Relaxed surfaces of V3Ti2C4 (C2/m)

Miller indices refer to the conventional cell with roughly a = 9.8 Å, b = 3.0 Å, c = 7.3 Å, beta = 118.8°. A slab's termination, or an adsorbate's site, needn't be the most stable one. Unless it was free, the lattice is the bulk crystal's, which may come from another functional.

A (101) slab (24 C, 12 Ti and 18 V atoms), relaxed in r2SCAN:
54
Lattice="3.0049 0 0 0 15.2146 0 0 0 24.9644" pbc="T T F"
C 0 12.181 7.249
C 0 0.075 7.349
C 0 6.039 7.301
C 0 2.96 7.393
V 1.502 7.272 7.439
Ti 1.502 13.837 7.405
V 1.502 10.959 7.471
V 1.502 1.548 7.556
Ti 1.502 4.437 7.616
V 0 6.254 9.425
C 1.502 7.597 9.353
Ti 0 9.154 9.395
C 1.502 10.703 9.354
C 1.502 1.532 9.505
V 0 2.877 9.484
V 0 12.233 9.474
C 1.502 13.695 9.464
Ti 0 15.187 9.521
C 0 6.113 11.411
V 1.502 7.603 11.421
V 1.502 1.755 11.516
C 0 3.063 11.464
Ti 1.502 4.604 11.45
C 0 9.105 11.462
Ti 1.502 10.619 11.473
C 0 12.165 11.498
V 1.502 13.498 11.479
V 0 8.907 13.448
Ti 0 0.043 13.491
C 1.502 1.557 13.503
V 0 3.059 13.543
Ti 0 6.057 13.514
C 1.502 7.599 13.5
V 0 12.379 13.485
C 1.502 13.711 13.466
C 1.502 4.549 13.554
Ti 1.502 10.689 15.443
V 1.502 4.408 15.539
V 1.502 7.785 15.481
C 0 9.129 15.459
C 0 12.182 15.5
V 1.502 13.644 15.491
Ti 1.502 1.507 15.57
C 0 3.065 15.612
C 0 15.173 15.611
Ti 0 6.225 17.348
V 0 9.114 17.408
V 0 3.39 17.525
V 0 14.917 17.493
C 1.502 7.702 17.571
C 1.502 10.587 17.615
Ti 0 12.039 17.56
C 1.502 4.623 17.663
C 1.502 13.695 17.716

A (001) slab (12 C, 6 Ti and 9 V atoms), relaxed in r2SCAN:
27
Lattice="3.0049 0 0 -1.5025 4.997 0 0 0 31.8527" pbc="T T F"
V 0 4.635 7.45
C 0 0.847 7.724
Ti 1.502 2.23 8.488
C 0 3.639 9.073
V 1.502 4.983 9.774
C 1.502 1.345 10.357
Ti 0 2.709 10.97
C 1.502 4.128 11.619
V 1.502 0.354 12.105
V 1.502 3.541 13.541
C 0 4.758 14.033
Ti 0 1.167 14.683
C 1.502 2.547 15.286
V 0 3.9 15.926
C 0 0.257 16.567
Ti 1.502 1.636 17.17
C 0 3.042 17.82
V 1.502 4.259 18.312
V 0 2.449 19.747
C 1.502 3.673 20.234
Ti 1.502 0.095 20.883
C 0 1.458 21.496
V 1.502 2.818 22.079
C 0 4.161 22.78
Ti 0 0.574 23.365
C 1.502 1.956 24.128
V 0 3.165 24.402

A (201) slab (16 C, 8 Ti and 12 V atoms), relaxed in r2SCAN:
36
Lattice="3.0049 0 0 1.5025 10.8441 0 0 0 25.4927" pbc="T T F"
V 1.502 8.242 7.444
C 3.005 7.026 7.558
C 3.005 4.054 8.215
Ti 1.502 5.545 8.184
V 1.502 2.704 8.624
C 3.005 1.228 8.679
Ti 3.005 10.643 8.953
C 1.502 9.015 9.208
V 3.005 7.711 9.585
V 3.005 4.359 10.278
C 1.502 3.04 10.544
Ti 3.005 1.513 10.839
C 1.502 0.019 11.024
V 1.502 9.397 11.265
C 3.005 7.919 11.543
Ti 1.502 6.435 11.865
C 3.005 4.923 12.178
V 1.502 3.648 12.472
V 1.502 0.185 13.021
C 1.502 9.754 13.314
Ti 3.005 8.242 13.627
C 1.502 6.759 13.949
V 3.005 5.281 14.227
C 1.502 3.815 14.469
Ti 3.005 2.32 14.654
C 1.502 0.794 14.948
V 1.502 10.318 15.214
V 1.502 6.966 15.908
C 3.005 5.663 16.285
Ti 1.502 4.035 16.54
C 3.005 2.606 16.814
V 1.502 1.13 16.868
Ti 3.005 9.133 17.309
C 1.502 10.623 17.278
C 1.502 7.652 17.934
V 3.005 6.436 18.049
